Relaxed point defects in Hf2VTi7N10 (Pm)

Each is one defect in a periodic cell, named by the atoms that it adds and removes. Nearby atoms may have rearranged, and its site needn't be the most stable one. Unless it was free, the lattice is the bulk crystal's, which may come from another functional.

One interstitial H atom (HHf4N20Ti14V2), relaxed in r2SCAN with the lattice free:
41
Lattice="0.0215 0.0156 -6.8176 -6.8378 0.0067 0.0214 -13.6841 8.646 0.0231" pbc="T T T"
Hf -6.784 0.036 -6.763
N -6.77 2.196 -6.797
N -13.605 6.523 -6.781
Hf -13.613 4.361 -6.726
Ti -11.406 6.564 -6.276
Ti -4.674 2.179 -6.167
N -4.705 0.037 -6.129
N -11.542 4.366 -6.086
Ti -2.741 0.048 -5.476
Ti -9.59 4.331 -5.456
N -16.385 6.525 -5.451
N -9.518 2.194 -5.445
H -12.637 5.928 -4.823
Ti -14.505 6.566 -4.783
N -0.666 0.032 -4.744
Ti -7.49 2.173 -4.741
N -7.492 4.352 -4.709
V -5.451 0.075 -4.053
N -5.468 2.155 -4.082
V -12.27 4.198 -3.967
N -12.312 6.521 -4.037
N -3.363 0.02 -3.412
Hf -10.212 2.179 -3.367
N -10.197 4.337 -3.385
Hf -17.052 6.507 -3.343
Ti -1.248 0.017 -2.757
N -8.135 2.184 -2.698
Ti -8.085 4.34 -2.743
N -14.988 6.508 -2.698
N -6.11 0.02 -2.037
Ti -6.152 2.175 -2.046
N -12.951 4.335 -2
Ti -13.042 6.498 -1.999
Ti -4.068 0.024 -1.374
Ti -10.907 4.334 -1.352
N -10.93 6.5 -1.366
N -4.085 2.176 -1.332
N -2.046 0.019 -0.694
N -8.882 4.341 -0.668
Ti -8.876 2.192 -0.635
Ti -15.718 6.496 -0.643
